Relaxed crystal structures

TiTeF8 (I-42m), relaxed in r2SCAN+rVV10:
{"group": "I-42m", "cell": {"a": 5.367, "c": 10.425}, "sites": [["Ti", "2a", 0, 0, 0], ["Te", "2b", 0, 0, 0.5], ["F", "8i", 0.1857, 0.1857, 0.1042], ["F", "8i", 0.2032, 0.2032, 0.3785]]}

TiTeF8 (P21), relaxed in r2SCAN+rVV10:
{"group": "P2_1", "cell": {"a": 7.395, "b": 4.722, "c": 9.932, "beta": 125.3}, "sites": [["Ti", "2a", 0.0476, 0.251, 0.876], ["Te", "2a", 0.3667, 0.7396, 0.7149], ["F", "2a", 0.0956, 0.9524, 0.0388], ["F", "2a", 0.0376, 0.5522, 0.765], ["F", "2a", 0.2491, 0.0556, 0.858], ["F", "2a", 0.325, 0.4097, 0.0816], ["F", "2a", 0.8044, 0.0833, 0.7221], ["F", "2a", 0.1051, 0.6793, 0.5035], ["F", "2a", 0.3523, 1.1089, 0.6456], ["F", "2a", 0.529, 0.6288, 0.6362]]}

TiTeF8 (P21/m), relaxed in r2SCAN+rVV10:
{"group": "P2_1/m", "cell": {"a": 5.528, "b": 7.632, "c": 7.918, "beta": 110.26}, "sites": [["Ti", "2a", 0, 0, 0], ["Te", "2e", 0.399, 0.25, 0.6713], ["F", "2e", 0.67, 0.25, 0.5842], ["F", "2e", 0.9735, 0.25, 0.0472], ["F", "4f", 0.1323, 0.0574, 0.8267], ["F", "4f", 0.2344, 0.0812, 0.5024], ["F", "4f", 0.3331, 0.5095, 0.1675]]}

TiTeF8 (Pnma), relaxed in r2SCAN+rVV10:
{"group": "Pnma", "cell": {"a": 13.434, "b": 7.902, "c": 5.492}, "sites": [["Ti", "4c", 0.1094, 0.25, 0.0494], ["Te", "4c", 0.3526, 0.25, 0.6862], ["F", "4c", 0.0001, 0.25, 0.77], ["F", "4c", 0.0062, 0.25, 0.2468], ["F", "4c", 0.2004, 0.25, 0.7554], ["F", "4c", 0.2101, 0.25, 0.2549], ["F", "8d", 0.1095, 0.0186, 0.9903], ["F", "8d", 0.1472, 0.5876, 0.4312]]}

TiTeF8 (P21), relaxed in r2SCAN+rVV10:
{"group": "P2_1", "cell": {"a": 6.929, "b": 4.744, "c": 10.767, "beta": 128.73}, "sites": [["Ti", "2a", 0.2724, 0.25, 0.0792], ["Te", "2a", 0.0737, 0.3876, 0.3458], ["F", "2a", 0.0705, -0.0604, 0.062], ["F", "2a", 0.2871, 0.3706, 0.2548], ["F", "2a", 0.1997, 0.0976, 0.8922], ["F", "2a", 0.3662, 0.5739, 1.0525], ["F", "2a", 0.5706, 0.0988, 0.2054], ["F", "2a", 0.3767, 0.3334, 0.5463], ["F", "2a", -0.085, 0.5231, 0.4264], ["F", "2a", 0.1768, 0.7596, 0.3698]]}

TiTeF8 (P21/c), relaxed in r2SCAN+rVV10:
{"group": "P2_1/c", "cell": {"a": 12.58, "b": 5.34, "c": 8.745, "beta": 76.2}, "sites": [["Ti", "4e", 0.1139, -0.0484, 0.2019], ["Te", "4e", 0.3143, 0.3651, 0.312], ["F", "4e", 0.9889, 0.7539, 0.2788], ["F", "4e", 0.1329, 0.0591, 0.3913], ["F", "4e", 0.1057, 0.9404, -0.0002], ["F", "4e", 0.2357, 0.1854, 0.1223], ["F", "4e", 0.2093, 0.6966, 0.1813], ["F", "4e", 0.3671, 0.0415, 0.3156], ["F", "4e", 0.4128, 0.4387, 0.1243], ["F", "4e", 0.4198, 0.4866, 0.4116]]}

TiTeF8 (P21/c), relaxed in r2SCAN+rVV10:
{"group": "P2_1/c", "cell": {"a": 9.919, "b": 4.871, "c": 11.592, "beta": 82.78}, "sites": [["Ti", "4e", 0.1236, -0.1021, 0.171], ["Te", "4e", 0.3268, 0.1054, 0.436], ["F", "4e", 0.0461, 0.6067, 0.2723], ["F", "4e", 0.1814, 0.0574, 0.3132], ["F", "4e", 0.0553, 0.7593, 0.0503], ["F", "4e", 0.1803, 0.2232, 0.0962], ["F", "4e", 0.2848, 0.7375, 0.143], ["F", "4e", 0.4533, 0.0899, 0.3041], ["F", "4e", 0.4611, 0.2499, 0.0231], ["F", "4e", 0.2942, 0.4697, 0.3989]]}

TiTeF8 (I-4), relaxed in r2SCAN+rVV10:
{"group": "I-4", "cell": {"a": 12.708, "c": 8.038}, "sites": [["Ti", "8g", 0.213, -0.0103, -0.0029], ["Te", "8g", 0.1536, 0.224, 0.4382], ["F", "8g", 0.1006, 0.0957, 0.9471], ["F", "8g", 0.2206, 0.037, 0.2035], ["F", "8g", 0.1793, 0.9454, 0.767], ["F", "8g", 0.3033, 0.8828, 0.0102], ["F", "8g", 0.304, 0.0869, 0.9079], ["F", "8g", 0.1052, 0.0998, 0.5293], ["F", "8g", 0.1966, 0.258, 0.6583], ["F", "8g", 0.0305, 0.295, 0.4862]]}

TiTeF8 (P212121), relaxed in r2SCAN+rVV10:
{"group": "P2_12_12_1", "cell": {"a": 9.287, "b": 4.873, "c": 12.344}, "sites": [["Ti", "4a", 0.8584, 0.1753, 0.2069], ["Te", "4a", -0.0056, 0.419, 0.9181], ["F", "4a", -0.005, 0.8556, 0.2096], ["F", "4a", 0.9829, 0.2783, 0.0814], ["F", "4a", 0.7671, 0.0292, 0.3179], ["F", "4a", 0.7595, 0.4821, 0.1947], ["F", "4a", 0.744, 0.0044, 0.1021], ["F", "4a", 0.7969, 0.4726, 0.9347], ["F", "4a", -0.0098, 0.6569, 0.7963], ["F", "4a", 0.0282, 0.7389, 0.9943]]}

TiTeF8 (P21), relaxed in r2SCAN+rVV10:
{"group": "P2_1", "cell": {"a": 10.052, "b": 4.688, "c": 6.008, "beta": 90.32}, "sites": [["Ti", "2a", 0.1156, 0.8979, 0.8544], ["Te", "2a", 0.3378, 0.1835, 0.3635], ["F", "2a", 0.0294, 0.6862, 0.0891], ["F", "2a", 0.2021, 0.135, 0.0959], ["F", "2a", 0.0233, 0.7229, 0.6477], ["F", "2a", 0.1882, 0.1627, 0.6577], ["F", "2a", 0.2585, 0.683, 0.8607], ["F", "2a", 0.4558, 0.3191, 0.1505], ["F", "2a", 0.4525, 0.3452, 0.5896], ["F", "2a", 0.2582, 0.5414, 0.3623]]}

TiTeF8 (P21/c), relaxed in r2SCAN+rVV10:
{"group": "P2_1/c", "cell": {"a": 7.142, "b": 4.956, "c": 20.758, "beta": 124.32}, "sites": [["Ti", "4e", 0.1241, 0.4324, 0.2144], ["Te", "4e", 0.2951, 0.9423, 0.0965], ["F", "4e", 0.0778, 0.1351, 0.2677], ["F", "4e", 0.1573, 0.7414, 0.1738], ["F", "4e", 0.36, 0.2645, 0.2237], ["F", "4e", 0.3579, 0.5505, 0.325], ["F", "4e", 0.9151, 0.2922, 0.1239], ["F", "4e", 0.0291, 0.7508, 1.016], ["F", "4e", 0.3672, -0.0076, 0.0249], ["F", "4e", 0.4227, 0.5994, 0.1204]]}

TiTeF8 (Pbca), relaxed in r2SCAN+rVV10:
{"group": "Pbca", "cell": {"a": 19.751, "b": 5.002, "c": 11.448}, "sites": [["Ti", "8c", 0.0627, 0.8753, 0.1876], ["Te", "8c", 0.1626, 0.1371, 0.4685], ["F", "8c", 0.0201, 0.5904, 0.275], ["F", "8c", 0.089, 0.0155, 0.3436], ["F", "8c", 0.0285, 0.7549, 0.0555], ["F", "8c", 0.0955, 0.1928, 0.1244], ["F", "8c", 0.1418, 0.7114, 0.1783], ["F", "8c", 0.2198, 0.1151, 0.3399], ["F", "8c", 0.2316, 0.1562, 0.0434], ["F", "8c", 0.1325, 0.4677, 0.416]]}

TiTeF8 (Pca21), relaxed in r2SCAN+rVV10:
{"group": "Pca2_1", "cell": {"a": 5.588, "b": 10.026, "c": 10.45}, "sites": [["Ti", "4a", 0.9115, 0.1148, 0.925], ["Te", "4a", 0.1629, 0.3335, 0.2048], ["F", "4a", 0.6599, 0.0114, 1.0005], ["F", "4a", 0.9435, 0.1984, 0.095], ["F", "4a", 0.9161, 0.0124, 0.7884], ["F", "4a", 0.1796, 0.2153, 0.8784], ["F", "4a", 0.7128, 0.2408, 0.8714], ["F", "4a", 0.1521, 0.4364, 0.0559], ["F", "4a", 0.4095, 0.4546, 0.262], ["F", "4a", 0.4059, 0.2345, 0.1311]]}

TiTeF8 (Pbca), relaxed in r2SCAN+rVV10:
{"group": "Pbca", "cell": {"a": 19.319, "b": 5.538, "c": 10.412}, "sites": [["Ti", "8c", 0.1902, 0.9252, 0.8471], ["Te", "8c", 0.0725, 0.1871, 0.1291], ["F", "8c", 0.2453, 0.6824, 0.9251], ["F", "8c", 0.1428, 0.9642, 1.0105], ["F", "8c", 0.2444, 0.9433, 0.7117], ["F", "8c", 0.1375, 0.2022, 0.7967], ["F", "8c", 0.127, 0.7236, 0.7878], ["F", "8c", 0.0177, 0.2234, 0.9797], ["F", "8c", 0.0172, 0.4367, 0.2011], ["F", "8c", 0.1282, 0.4246, 1.0595]]}

TiTeF8 (P21/c), relaxed in r2SCAN+rVV10:
{"group": "P2_1/c", "cell": {"a": 11.294, "b": 4.834, "c": 11.488, "beta": 117.59}, "sites": [["Ti", "4e", 0.1219, 0.8962, 0.2368], ["Te", "4e", 0.3294, 0.1605, 0.6088], ["F", "4e", 0.0425, 0.6183, 0.2989], ["F", "4e", 0.1832, 0.0717, 0.4133], ["F", "4e", 0.0487, 0.757, 0.0777], ["F", "4e", 0.1811, 0.2206, 0.1927], ["F", "4e", 0.2782, 0.7286, 0.2976], ["F", "4e", 0.4425, 0.2102, 0.5342], ["F", "4e", 0.4587, 0.1628, 0.2669], ["F", "4e", 0.2701, 0.5183, 0.5506]]}

TiTeF8 (P21/c), relaxed in r2SCAN+rVV10:
{"group": "P2_1/c", "cell": {"a": 7.723, "b": 13.218, "c": 5.393, "beta": 90.93}, "sites": [["Ti", "4e", 0.216, 0.1419, 0.1842], ["Te", "4e", 0.2749, 0.6089, 0.0783], ["F", "4e", 0.0208, 0.6641, 0.2929], ["F", "4e", 0.1078, 0.6186, 0.8274], ["F", "4e", 0.1973, 0.0388, 0.9784], ["F", "4e", 0.2098, 0.0612, 0.4663], ["F", "4e", 0.2333, 0.2394, 0.924], ["F", "4e", 0.3091, 0.7474, 0.0385], ["F", "4e", 0.4392, 0.584, 0.8337], ["F", "4e", 0.4559, 0.1385, 0.2058]]}
